Relaxed surfaces of CsAg7Bi8F32 (I4/mmm)

Miller indices refer to the conventional cell with roughly a = 11.2 Å, c = 11.9 Å. A slab's termination, or an adsorbate's site, needn't be the most stable one. Unless it was free, the lattice is the bulk crystal's, which may come from another functional.

A (111) slab (28 Ag, 32 Bi, 4 Cs and 128 F atoms), relaxed in PBEsol:
192
Lattice="15.8298 0 0 7.9149 14.2735 0 0 0 28.2612" pbc="T T F"
F 11.768 8.507 8.175
F 19.892 8.507 8.175
F 5.631 3.883 8.274
F 10.199 3.883 8.274
F 7.915 8.525 8.26
F 3.992 0.909 8.416
F 11.837 0.909 8.416
F 15.83 0.959 8.413
Cs 7.915 5.622 8.378
F 7.915 0.786 8.457
F 15.83 7.934 8.467
F 13.783 11.239 8.52
F 17.876 11.239 8.52
F 13.901 4.072 8.601
F 17.759 4.072 8.601
F 9.94 11.373 8.596
F 21.719 11.373 8.596
Ag 15.83 5.531 9.088
Bi 13.8 9.135 9.163
Bi 17.86 9.135 9.163
Ag 15.83 12.636 9.21
Ag 7.915 12.667 9.184
Ag 11.919 12.655 9.196
Ag 19.741 12.655 9.196
Bi 5.915 1.921 9.266
Bi 9.915 1.921 9.266
Bi 1.963 1.986 9.308
Bi 13.867 1.986 9.308
Ag 3.972 5.281 9.272
Ag 11.858 5.281 9.272
Bi 5.921 9.311 9.342
Bi 9.909 9.311 9.342
F 15.83 10.164 9.776
F 7.915 3.048 9.88
F 13.65 6.738 10.023
F 18.009 6.738 10.023
F 3.979 2.903 10.136
F 11.851 2.903 10.136
F 15.83 2.92 10.126
F 5.783 6.949 10.103
F 10.047 6.949 10.103
F 9.872 13.945 10.107
F 21.787 13.945 10.107
F 11.909 10.186 10.159
F 19.75 10.186 10.159
F 7.915 10.311 10.163
F 13.815 13.959 10.181
F 17.845 13.959 10.181
F 13.811 8.925 11.379
F 17.848 8.925 11.379
F 2.006 1.924 11.538
F 13.824 1.924 11.538
F 6.018 1.986 11.551
F 9.812 1.986 11.551
F 15.83 5.629 11.581
F 5.938 9.105 11.636
F 9.892 9.105 11.636
F 7.915 5.771 11.653
F 3.992 5.604 11.777
F 11.838 5.604 11.777
F 7.915 12.814 11.771
F 11.888 12.928 11.753
F 19.771 12.928 11.753
F 15.83 13.082 11.781
Bi 13.823 6.688 12.359
Bi 17.836 6.688 12.359
Bi 5.952 6.824 12.432
Bi 9.878 6.824 12.432
Bi 9.903 13.901 12.402
Bi 21.756 13.901 12.402
Ag 7.915 3.37 12.473
Bi 13.833 14.079 12.521
Bi 17.826 14.079 12.521
Ag 3.974 3.282 12.617
Ag 11.856 3.282 12.617
Ag 15.83 3.301 12.573
Ag 7.915 10.377 12.583
Ag 11.891 10.403 12.573
Cs 15.83 10.392 12.573
Ag 19.769 10.403 12.573
F 15.83 0.83 12.94
F 11.909 7.894 13.122
F 19.75 7.894 13.122
F 3.952 0.908 13.199
F 11.878 0.908 13.199
F 15.83 7.656 13.196
F 7.915 7.906 13.18
F 7.915 0.931 13.275
F 9.923 11.733 13.322
F 21.736 11.733 13.322
F 13.842 4.644 13.406
F 17.818 4.644 13.406
F 5.971 4.659 13.41
F 9.859 4.659 13.41
F 13.687 11.941 13.471
F 17.972 11.941 13.471
F 10.057 13.877 14.79
F 21.602 13.877 14.79
F 5.971 6.886 14.852
F 9.859 6.886 14.852
F 13.842 6.9 14.855
F 17.818 6.9 14.855
F 13.822 14.085 14.939
F 17.838 14.085 14.939
F 7.915 10.614 14.986
F 7.915 3.639 15.081
F 3.92 3.65 15.139
F 11.909 3.65 15.139
F 15.83 3.888 15.065
F 11.878 10.637 15.062
F 19.782 10.637 15.062
F 15.83 10.714 15.321
Ag 11.856 8.263 15.645
Ag 19.804 8.263 15.645
Ag 3.939 1.142 15.689
Ag 11.891 1.142 15.689
Ag 7.915 1.168 15.678
Cs 15.83 1.152 15.688
Ag 15.83 8.244 15.688
Bi 9.912 11.739 15.741
Bi 21.748 11.739 15.741
Bi 5.952 4.72 15.829
Bi 9.878 4.72 15.829
Ag 7.915 8.175 15.788
Bi 13.823 4.856 15.902
Bi 17.836 4.856 15.902
Bi 13.841 11.917 15.859
Bi 17.818 11.917 15.859
F 3.992 5.94 16.484
F 11.838 5.94 16.484
F 7.915 12.736 16.48
F 11.857 12.89 16.508
F 19.803 12.89 16.508
F 15.83 13.004 16.49
F 5.938 2.44 16.625
F 9.892 2.44 16.625
F 7.915 5.774 16.608
F 15.83 5.916 16.68
F 6.018 9.559 16.71
F 9.812 9.559 16.71
F 13.824 9.62 16.723
F 17.836 9.62 16.723
F 2.019 2.62 16.882
F 13.811 2.62 16.882
F 7.915 1.234 18.098
F 3.921 1.359 18.102
F 11.909 1.359 18.102
F 11.851 8.641 18.125
F 15.83 8.625 18.135
F 19.809 8.641 18.125
F 9.93 11.859 18.08
F 21.729 11.859 18.08
F 5.783 4.595 18.158
F 10.047 4.595 18.158
F 13.65 4.806 18.238
F 18.009 4.806 18.238
F 13.872 11.873 18.154
F 17.787 11.873 18.154
F 7.915 8.497 18.381
F 15.83 1.381 18.485
Bi 5.921 2.233 18.919
Bi 9.909 2.233 18.919
Ag 3.972 6.264 18.99
Ag 11.858 6.264 18.99
Bi 5.915 9.624 18.995
Bi 9.915 9.624 18.995
Bi 13.867 9.558 18.953
Bi 17.793 9.558 18.953
Bi 2.03 2.409 19.098
Bi 13.8 2.409 19.098
Ag 7.915 13.181 19.051
Ag 11.826 13.163 19.065
Ag 15.83 13.151 19.077
Ag 19.834 13.163 19.065
Ag 15.83 6.013 19.173
F 5.889 0.172 19.665
F 9.94 0.172 19.665
F 2.046 0.306 19.741
F 13.783 0.306 19.741
F 13.901 7.472 19.66
F 17.759 7.472 19.66
F 15.83 3.61 19.794
F 11.837 10.636 19.846
F 15.83 10.586 19.848
F 19.822 10.636 19.846
F 7.915 10.759 19.804
Cs 7.915 5.923 19.883
F 7.915 3.02 20.001
F 5.631 7.661 19.987
F 10.199 7.661 19.987
F 4.062 3.037 20.086
F 11.768 3.037 20.086

A (112) slab (21 Ag, 24 Bi, 3 Cs and 96 F atoms), relaxed in PBEsol:
144
Lattice="9.8953 0 0 0 15.8298 0 0 0 30.6587" pbc="T T F"
F 0.254 0.108 8.276
F 9.834 3.991 8.316
F 9.781 8.084 8.269
F 0.198 11.813 8.325
Ag 2.568 0.17 8.506
Ag 2.56 11.727 8.537
F 7.415 10.222 9.189
F 2.222 13.847 9.289
F 7.517 5.574 9.353
F 7.345 13.852 9.357
F 2.127 2.203 9.52
Cs 5.924 7.853 9.491
Bi 9.499 13.834 9.543
Bi 9.601 2.048 9.592
F 7.412 2.061 9.607
Bi 9.68 5.877 9.578
F 2.048 9.809 9.587
Bi 9.533 9.809 9.612
F 2.085 5.568 9.751
F 3.918 0.022 10.417
Ag 6.4 0.007 10.54
F 3.894 11.821 10.545
Ag 6.395 3.982 10.636
F 8.73 7.965 10.638
Ag 6.37 11.852 10.571
F 8.859 15.753 10.602
F 3.429 7.849 10.733
F 8.888 12.052 10.742
F 9.167 4.002 10.786
F 4.003 3.99 10.921
F 0.679 13.928 11.525
Bi 3.107 13.815 11.598
F 0.57 1.82 11.663
Bi 3.074 2.043 11.659
F 5.417 1.877 11.841
Bi 2.929 5.897 11.811
F 0.514 6.111 11.753
Bi 2.925 9.816 11.842
F 0.54 9.857 11.81
F 5.446 13.86 11.772
F 5.282 6.096 11.937
F 5.266 9.785 11.911
F 2.352 15.773 12.554
F 2.065 3.858 12.715
F 2.183 11.953 12.655
F 6.922 3.96 13.039
F 2.21 7.964 12.992
F 6.913 11.84 13.036
Ag 9.542 15.793 13.005
Ag 9.538 3.998 13.13
Ag 9.455 7.939 13.064
Ag 9.592 11.874 13.066
F 7.033 15.795 13.051
F 6.971 7.946 13.209
F 3.835 13.692 13.788
F 3.822 2.17 13.873
F 3.706 9.996 14.044
Bi 6.216 2.001 14.074
F 3.762 5.825 14.121
Bi 6.111 5.974 14.126
Bi 6.125 9.881 14.123
Bi 6.217 13.818 14.063
F 8.523 2.007 14.272
F 8.528 5.942 14.295
F 8.509 9.934 14.296
F 8.529 13.781 14.276
F 5.391 3.915 15.18
F 5.274 7.928 15.168
F 5.316 11.919 15.197
F 5.549 15.8 15.193
Ag 2.766 3.94 15.329
Ag 2.766 7.889 15.329
Ag 2.766 11.891 15.329
Cs 2.766 15.812 15.329
F 0.141 3.915 15.479
F 0.258 7.928 15.49
F 0.217 11.919 15.462
F 9.879 15.8 15.466
F 6.905 2.007 16.387
F 6.9 5.942 16.363
F 6.919 9.934 16.362
F 6.899 13.781 16.383
F 1.771 5.825 16.538
Bi 9.317 5.974 16.533
Bi 9.303 9.881 16.536
Bi 9.212 2.001 16.584
F 1.827 9.996 16.615
Bi 9.211 13.818 16.596
F 1.711 2.17 16.785
F 1.698 13.692 16.871
F 8.457 7.946 17.45
Ag 5.89 3.998 17.529
F 8.506 3.96 17.62
Ag 5.973 7.939 17.595
F 8.515 11.84 17.623
Ag 5.836 11.874 17.593
F 8.395 15.795 17.608
F 3.323 7.964 17.667
Ag 5.886 15.793 17.654
F 3.468 3.858 17.944
F 3.35 11.953 18.004
F 3.18 15.773 18.104
F 0.251 6.096 18.722
F 0.266 9.785 18.748
F 0.116 1.877 18.817
Bi 2.604 5.897 18.848
Bi 2.608 9.816 18.817
F 4.993 9.857 18.849
F 5.019 6.111 18.905
F 0.086 13.86 18.887
F 4.963 1.82 18.995
Bi 2.459 2.043 19
Bi 2.426 13.815 19.061
F 4.854 13.928 19.134
F 1.53 3.99 19.738
F 6.261 4.002 19.873
F 2.104 7.849 19.925
F 6.54 12.052 19.917
Ag 9.033 3.982 20.022
F 6.698 7.965 20.021
Ag 9.028 0.007 20.118
F 1.638 11.821 20.114
Ag 9.058 11.852 20.088
F 6.569 15.753 20.057
F 1.614 0.022 20.242
F 3.448 5.568 20.907
Bi 5.895 9.809 21.047
Bi 5.827 2.048 21.066
F 8.016 2.061 21.052
F 3.405 2.203 21.139
Bi 5.748 5.877 21.081
F 3.485 9.809 21.071
Bi 5.929 13.834 21.116
Cs 9.504 7.853 21.168
F 7.911 5.574 21.306
F 8.083 13.852 21.302
F 3.31 13.847 21.37
F 8.013 10.222 21.47
Ag 2.973 11.727 22.122
Ag 2.965 0.17 22.153
F 5.594 3.991 22.342
F 5.334 11.813 22.334
F 5.279 0.108 22.383
F 5.647 8.084 22.39

A (101) slab (14 Ag, 16 Bi, 2 Cs and 64 F atoms), relaxed in PBEsol with the first 46 atoms held:
96
Lattice="9.8953 0 0 3.5645 9.231 0 0 0 30.8672" pbc="T T F"
F 12.034 6.597 12.296
F 10.489 8.85 12.296
Bi 12.907 8.852 12.307
Ag 2.766 1.897 12.401
F 5.287 1.917 12.367
F 10.141 1.877 12.434
F 3.693 4.242 12.367
Ag 9.496 6.513 12.401
F 5.404 8.784 12.434
Bi 6.085 4.173 12.495
F 8.504 4.176 12.506
F 6.959 6.429 12.506
F 8.471 0.856 14.136
F 3.849 7.594 14.136
Ag 5.95 0.668 14.449
F 6.924 3.062 14.362
Bi 9.343 3.05 14.365
Ag 2.766 5.31 14.449
F 5.35 5.356 14.362
Bi 6.211 7.617 14.365
F 3.434 0.646 14.486
F 1.839 2.97 14.486
F 10.078 5.255 14.531
F 8.532 7.508 14.531
F 10.18 2.028 16.336
F 5.559 8.766 16.336
Bi 2.647 1.815 16.423
F 8.469 4.121 16.35
F 6.896 6.416 16.35
Ag 5.932 4.068 16.474
Bi 9.217 6.321 16.524
Cs 12.662 8.684 16.474
F 4.968 1.72 16.597
F 3.394 4.015 16.597
F 11.579 6.108 16.612
F 9.869 8.601 16.612
F 3.331 0.628 18.417
F 1.786 2.881 18.417
Ag 9.097 2.826 18.499
F 10.024 5.166 18.462
Ag 5.913 7.468 18.499
F 8.43 7.49 18.462
Bi 5.652 0.519 18.582
F 6.513 2.78 18.586
Bi 2.521 5.086 18.582
F 4.939 5.075 18.586
Cs 6.269 4.3 7.781
F 9.104 4.578 8.203
F 7.55 6.844 8.203
F 10.377 1.917 8.417
F 5.526 8.99 8.417
F 5.117 1.744 8.522
F 3.47 4.145 8.522
Bi 9.674 6.635 8.519
Ag 13.023 8.931 8.498
Bi 2.668 1.829 8.627
F 12.148 6.633 8.567
F 10.564 8.943 8.567
Ag 9.37 3.168 10.263
F 10.388 5.524 10.29
Ag 6.33 7.599 10.263
F 8.896 7.701 10.29
F 3.54 0.797 10.35
Bi 6.121 0.825 10.371
F 2.019 3.016 10.35
Bi 2.975 5.413 10.371
F 8.448 0.826 10.501
F 6.848 3 10.476
F 5.265 5.308 10.476
F 3.814 7.583 10.501
F 7.973 0.529 18.836
F 3.366 7.247 18.836
F 4.939 1.769 20.484
F 3.429 3.97 20.484
F 11.536 6.253 20.491
F 9.988 8.509 20.491
Ag 2.361 1.619 20.574
F 8.334 3.836 20.615
Bi 5.717 3.921 20.558
F 6.581 6.393 20.615
F 9.689 1.552 20.707
Ag 9.089 6.233 20.703
F 4.938 8.479 20.707
Bi 12.328 8.455 20.745
F 3.168 0.237 22.428
F 6.633 2.848 22.352
Bi 9.05 2.826 22.394
F 1.362 2.87 22.428
F 5.046 5.162 22.352
Bi 5.896 7.424 22.394
Ag 5.523 0.344 22.489
F 7.936 0.406 22.474
Ag 2.31 5.029 22.489
F 3.238 7.257 22.474
F 9.622 4.866 22.715
F 8.005 7.223 22.715

A (213) slab (28 Ag, 32 Bi, 4 Cs and 128 F atoms), relaxed in PBEsol with the first 78 atoms held:
192
Lattice="9.8953 0 0 -3.5645 24.2152 0 0 0 29.6656" pbc="T T F"
Ag 9.515 1.401 12.517
F 3.693 7.428 12.46
Ag 2.766 13.528 12.499
F 6.998 1.409 12.559
Bi 6.085 7.45 12.603
F 8.504 7.444 12.613
F 0.182 13.542 12.597
Bi -0.679 19.594 12.57
F 1.683 19.765 12.724
F 3.849 3.677 12.998
F -1.426 21.724 13.146
Bi 6.211 3.578 13.206
F 5.287 9.617 13.242
F 6.896 15.625 13.162
F 0.245 9.633 13.318
Ag 2.766 9.625 13.28
Ag 5.932 21.732 13.28
F 8.532 3.624 13.399
Bi -0.679 15.672 13.354
F 3.394 21.741 13.414
F 1.683 15.573 13.562
F 0.285 23.7 13.837
F 6.924 11.806 13.948
F 5.35 5.707 13.963
Bi -0.552 11.8 13.958
F -1.465 17.841 14.001
Ag 5.913 17.849 14.043
Bi 2.647 23.871 13.991
Ag 2.766 5.722 14.061
F 1.839 11.822 14.1
F 0.182 5.746 14.157
F 4.968 23.902 14.186
F 3.393 17.921 14.401
F 5.559 1.832 14.675
Bi -0.552 7.878 14.742
F 6.924 7.869 14.735
F -1.426 13.928 14.706
Cs 2.766 1.864 14.833
Ag 5.932 13.971 14.833
F 0.129 20.03 14.783
F 1.839 7.913 14.882
Bi 2.521 20.065 14.923
F 4.939 20.074 14.93
F -0.026 1.895 14.99
F 3.394 14.015 14.96
F -1.425 10.022 15.265
F 6.896 4.041 15.479
F 1.786 22.197 15.509
Ag 5.95 10.094 15.623
F 0.129 16.121 15.565
Ag -0.798 22.221 15.605
Bi 9.217 4.072 15.675
F 3.434 10.102 15.664
Bi 2.521 16.143 15.708
F 4.939 16.137 15.718
F 6.513 22.235 15.702
F 1.683 4.243 15.829
F 0.285 12.37 16.103
F 6.896 0.103 16.267
F 8.469 6.202 16.251
Bi 2.647 12.271 16.311
F 1.723 18.31 16.347
Ag 5.932 6.21 16.385
Ag -0.798 18.318 16.385
F 6.576 18.326 16.424
Bi 9.217 0.15 16.46
F 3.394 6.219 16.52
F 4.968 12.317 16.504
F 1.683 0.051 16.668
F 0.285 8.178 16.942
Ag 5.913 2.327 17.148
F 8.43 2.319 17.107
Bi 2.647 8.349 17.096
F 1.786 14.4 17.069
F 3.36 20.499 17.053
Bi 5.778 20.493 17.063
Ag -0.798 14.415 17.166
F -1.725 20.515 17.206
F 9.575 0.412 7.728
F 8.051 4.707 8.007
Cs 6.298 8.618 8.314
F 7.023 2.146 8.475
F 6.61 20.871 8.547
Bi 9.021 2.816 8.563
F 3.336 8.455 8.706
Ag -0.941 21.119 8.861
F 6.768 15.79 8.979
F 3.685 4.951 9.417
Bi 6.01 23.274 9.415
F 1.316 3.032 9.473
Ag 6.358 4.881 9.506
F 0.489 10.658 9.512
F -1.399 23.244 9.453
F 3.866 23.015 9.551
F 5.076 10.79 9.662
Bi 2.691 10.866 9.66
Ag -1.504 17.034 9.798
F 3.856 19.396 9.945
F 1.901 12.831 10.104
F -1.356 19.23 10.115
Bi 5.998 19.344 10.149
Ag 6.305 0.87 10.247
F 9.036 1.054 10.171
F 0.662 7.021 10.209
Bi 2.872 6.964 10.33
Ag -0.442 12.868 10.308
F 6.909 12.934 10.297
F 3.883 0.978 10.354
F 8.561 3.611 10.437
F 5.29 6.968 10.357
F 4.05 14.851 10.472
Bi 3.094 3.167 10.827
F 5.451 3.219 10.951
Ag -0.427 9.038 11.018
F 2.194 9.179 10.967
Bi 6.128 14.982 10.952
F 5.433 21.235 10.966
F 0.118 21.338 10.99
Ag 2.824 21.322 11.046
F 6.922 9.157 11.094
F -1.259 15.09 11.069
F 5.586 17.312 11.201
Cs 2.701 17.191 11.387
F 2.048 5.063 11.606
F 3.49 11.331 11.623
F -3.017 23.447 11.57
Bi -0.577 23.502 11.643
F 1.772 23.383 11.728
Ag -0.392 5.341 11.779
F -1.487 11.269 11.813
Bi 6.103 11.262 11.8
F -0.093 17.479 11.764
F 6.915 5.405 11.876
F 2.005 1.515 12.061
F 6.85 19.46 12.237
F 5.247 13.345 12.436
F 5.032 8.491 17.139
F 6.683 14.259 17.287
F 3.656 1.808 17.581
F 1.907 10.489 17.747
F 4.836 22.547 17.657
F 3.37 16.681 17.785
F 0.099 4.518 17.856
F 4.919 4.512 17.975
F 6.794 10.972 17.958
F -1.669 16.573 17.972
Bi 5.776 16.687 18.022
F -0.106 22.816 18.03
Bi 2.583 4.587 18.134
Ag 2.372 22.595 18.091
F 4.946 18.729 18.476
F 1.783 6.61 18.559
F 6.558 6.78 18.563
F 3.1 12.747 18.616
F -0.134 18.585 18.606
F -0.004 0.387 18.656
Ag -0.774 6.695 18.691
Bi 5.769 12.79 18.718
Ag 2.449 18.851 18.784
Bi 2.451 0.517 18.884
F 6.75 0.341 19.128
Cs -0.46 11.181 19.123
F 1.724 2.699 19.233
F 6.549 21.144 19.176
F 3.489 8.676 19.273
F 4.856 14.971 19.287
Ag 9.162 2.949 19.432
Bi 5.979 8.746 19.354
F 0.083 15.09 19.356
Ag 2.43 15.115 19.4
Bi -0.92 20.932 19.392
F 1.293 20.883 19.378
F 6.393 2.9 19.469
F 8.121 8.742 19.653
F 7.576 13.198 19.697
Ag 3.145 10.836 19.825
Bi -0.74 17.064 20.004
F 6.72 17.136 19.951
F 3.422 4.889 20.111
F 8.027 5.058 20.129
Ag 5.219 22.918 20.08
F 4.181 0.769 20.217
Bi 5.868 4.929 20.226
F 5.386 10.989 20.314
F 1.437 17.208 20.258
F -1.408 22.816 20.409
F -1.096 19.258 20.891
Bi 6.372 1.138 21.042
F 5.687 7.398 20.982
F 8.421 1.644 21.108
F 3.598 23.398 21.531
F 5.892 3.623 21.911
